Relaxed structures: Fe6BSi2

Biaxial strain was applied to Fe6BSi2 in the (0001) plane. Positive strain is tensile. Indices refer to the conventional cell of the ordered crystal (P-62m). The atoms and the rest of the lattice relaxed, so that the only stress is the imposed one.

Fe6BSi2 (P-62m), spin-polarized, relaxed in r2SCAN:
{"group": "P-62m", "cell": {"a": 6.154, "c": 2.937}, "sites": [["B", "1b", 0, 0, 0.5], ["Fe", "3f", 0, 0.2422, 0], ["Fe", "3g", 0, 0.6154, 0.5], ["Si", "2c", "1/3", "2/3", 0]]}

Fe6BSi2 (P-62m), spin-polarized, relaxed in HSE06:
{"group": "P-62m", "cell": {"a": 6.204, "c": 2.967}, "sites": [["B", "1b", 0, 0, 0.5], ["Fe", "3f", 0, 0.2417, 0], ["Fe", "3g", 0, 0.6194, 0.5], ["Si", "2c", "1/3", "2/3", 0]]}

Fe6BSi2 (P-62m), -1.5% biaxial strain in the (0001) plane, spin-polarized, relaxed in r2SCAN:
{"group": "P-62m", "cell": {"a": 6.062, "c": 2.99}, "sites": [["B", "1b", 0, 0, 0.5], ["Fe", "3f", 0, 0.2412, 0], ["Fe", "3g", 0, 0.6135, 0.5], ["Si", "2c", "1/3", "2/3", 0]]}

Fe6BSi2 (P-62m), -1.5% biaxial strain in the (0001) plane, spin-polarized, relaxed in PBEsol:
{"group": "P-62m", "cell": {"a": 6.03, "c": 2.937}, "sites": [["B", "1b", 0, 0, 0.5], ["Fe", "3f", 0, 0.2424, 0], ["Fe", "3g", 0, 0.6128, 0.5], ["Si", "2c", "1/3", "2/3", 0]]}

Fe6BSi2 (P-62m), -1.5% biaxial strain in the (0001) plane, spin-polarized, relaxed in HSE06:
{"group": "P-62m", "cell": {"a": 6.112, "c": 3.023}, "sites": [["B", "1b", 0, 0, 0.5], ["Fe", "3f", 0, 0.2399, 0], ["Fe", "3g", 0, 0.6167, 0.5], ["Si", "2c", "1/3", "2/3", 0]]}

Fe6BSi2 (P-62m), +1.5% biaxial strain in the (0001) plane, spin-polarized, relaxed in r2SCAN:
{"group": "P-62m", "cell": {"a": 6.246, "c": 2.887}, "sites": [["B", "1b", 0, 0, 0.5], ["Fe", "3f", 0, 0.2431, 0], ["Fe", "3g", 0, 0.6172, 0.5], ["Si", "2c", "1/3", "2/3", 0]]}

Fe6BSi2 (P-62m), +1.5% biaxial strain in the (0001) plane, spin-polarized, relaxed in PBEsol:
{"group": "P-62m", "cell": {"a": 6.214, "c": 2.826}, "sites": [["B", "1b", 0, 0, 0.5], ["Fe", "3f", 0, 0.2446, 0], ["Fe", "3g", 0, 0.6161, 0.5], ["Si", "2c", "1/3", "2/3", 0]]}

Fe6BSi2 (P-62m), +1.5% biaxial strain in the (0001) plane, spin-polarized, relaxed in HSE06:
{"group": "P-62m", "cell": {"a": 6.298, "c": 2.926}, "sites": [["B", "1b", 0, 0, 0.5], ["Fe", "3f", 0, 0.2433, 0], ["Fe", "3g", 0, 0.6226, 0.5], ["Si", "2c", "1/3", "2/3", 0]]}

Fe6BSi2 (P-62m), +3% biaxial strain in the (0001) plane, spin-polarized, relaxed in r2SCAN:
{"group": "P-62m", "cell": {"a": 6.339, "c": 2.838}, "sites": [["B", "1b", 0, 0, 0.5], ["Fe", "3f", 0, 0.244, 0], ["Fe", "3g", 0, 0.6192, 0.5], ["Si", "2c", "1/3", "2/3", 0]]}

Fe6BSi2 (P-62m), +3% biaxial strain in the (0001) plane, spin-polarized, relaxed in PBEsol:
{"group": "P-62m", "cell": {"a": 6.305, "c": 2.771}, "sites": [["B", "1b", 0, 0, 0.5], ["Fe", "3f", 0, 0.2457, 0], ["Fe", "3g", 0, 0.6176, 0.5], ["Si", "2c", "1/3", "2/3", 0]]}

Fe6BSi2 (P-62m), +3% biaxial strain in the (0001) plane, spin-polarized, relaxed in HSE06:
{"group": "P-62m", "cell": {"a": 6.391, "c": 2.893}, "sites": [["B", "1b", 0, 0, 0.5], ["Fe", "3f", 0, 0.2453, 0], ["Fe", "3g", 0, 0.6263, 0.5], ["Si", "2c", "1/3", "2/3", 0]]}

Fe6BSi2 (P-62m), +3% biaxial strain in the (0001) plane, other dimensions held, spin-polarized, relaxed in r2SCAN:
{"group": "P-62m", "cell": {"a": 6.339, "c": 2.937}, "sites": [["B", "1b", 0, 0, 0.5], ["Fe", "3f", 0, 0.2419, 0], ["Fe", "3g", 0, 0.6202, 0.5], ["Si", "2c", "1/3", "2/3", 0]]}

Fe6BSi2 (P-62m), +3% biaxial strain in the (0001) plane, other dimensions held, spin-polarized, relaxed in PBEsol:
{"group": "P-62m", "cell": {"a": 6.305, "c": 2.879}, "sites": [["B", "1b", 0, 0, 0.5], ["Fe", "3f", 0, 0.2429, 0], ["Fe", "3g", 0, 0.6176, 0.5], ["Si", "2c", "1/3", "2/3", 0]]}

Fe6BSi2 (P-62m), +3% biaxial strain in the (0001) plane, other dimensions held, spin-polarized, relaxed in HSE06:
{"group": "P-62m", "cell": {"a": 6.391, "c": 2.966}, "sites": [["B", "1b", 0, 0, 0.5], ["Fe", "3f", 0, 0.2436, 0], ["Fe", "3g", 0, 0.6259, 0.5], ["Si", "2c", "1/3", "2/3", 0]]}
